Relaxed structures: Im-3m Ta(110) on C2/m TaAs2(20-1)

3 cells of Ta(110) on 1 of TaAs2(20-1), with [001] along [010]; the film is strained by +3.4% and −2.7% in the plane and −0.6% along its normal. The learned potential PET-MAD placed the film on the substrate, for up to three pairs of terminations. DFT then relaxed up to 6 Å on each side of the interface, with the rest of the substrate held and the rest of the film rigid, and the same atoms of each slab alone.

The interface (12 As and 21 Ta atoms), relaxed in r2SCAN+rVV10:
33
Lattice="3.4061 0 0 -1.7031 6.8015 0 0 0 38.4" pbc="T T F"
As 0.001 6.137 7.685
As 0.001 2.377 7.889
Ta 1.7 4.26 8.571
Ta 0 0.27 9.604
As 1.701 2.209 10.207
As 0.001 5.11 10.468
As 0 0.003 12.33
As 1.703 2.894 12.55
Ta 0 4.845 13.15
Ta 1.703 0.843 14.252
As 0 2.794 14.853
As 1.704 5.699 15.063
As 1.703 0.571 16.96
As 0 3.443 17.206
Ta 1.703 5.405 17.728
Ta 0.001 1.398 18.943
As 0 6.175 19.585
As 1.703 3.276 19.772
Ta 1.701 5.485 21.535
Ta 1.702 0.985 21.626
Ta 0 3.171 21.779
Ta -0.002 5.508 23.935
Ta -0.001 0.963 23.978
Ta 1.701 3.238 24.012
Ta 1.702 0.978 26.268
Ta -0.001 3.245 26.268
Ta 1.702 5.512 26.268
Ta -0.002 0.979 28.617
Ta 1.701 3.246 28.617
Ta -0.002 5.513 28.617
Ta 1.698 0.978 30.8
Ta -0.005 3.245 30.8
Ta 1.698 5.512 30.8

The slab of C2/m TaAs2(20-1) alone (12 As and 6 Ta atoms), relaxed in r2SCAN+rVV10:
18
Lattice="3.4061 0 0 -1.7031 6.8015 0 0 0 25.6" pbc="T T F"
As 0.001 6.137 6.774
As 0.001 2.377 6.978
Ta 1.7 4.26 7.66
Ta 0 0.27 8.693
As 1.701 2.209 9.296
As 0.001 5.11 9.557
As 0 0.003 11.419
As 1.703 2.894 11.639
Ta 0 4.845 12.239
Ta 1.703 0.843 13.341
As 0 2.794 13.942
As 1.704 5.69 14.168
As 1.702 0.558 16.038
As 0.001 3.462 16.348
Ta 1.703 5.426 16.878
Ta -0.003 1.379 17.938
As 1.698 3.293 18.648
As 0 6.299 18.811

The strained slab of Im-3m Ta(110) alone (15 Ta atoms), relaxed in r2SCAN+rVV10:
15
Lattice="3.4061 0 0 -1.7031 6.8015 0 0 0 22.4" pbc="T T F"
Ta 1.704 1.01 6.66
Ta 0.001 3.278 6.659
Ta 1.704 5.545 6.66
Ta 0.001 1.01 8.891
Ta 1.704 3.277 8.891
Ta 0 5.545 8.891
Ta 1.704 1.01 11.201
Ta 0.001 3.277 11.201
Ta 1.704 5.545 11.201
Ta 0 1.012 13.55
Ta 1.703 3.279 13.55
Ta 0 5.546 13.55
Ta 1.7 1.01 15.733
Ta -0.003 3.278 15.733
Ta 1.7 5.545 15.733
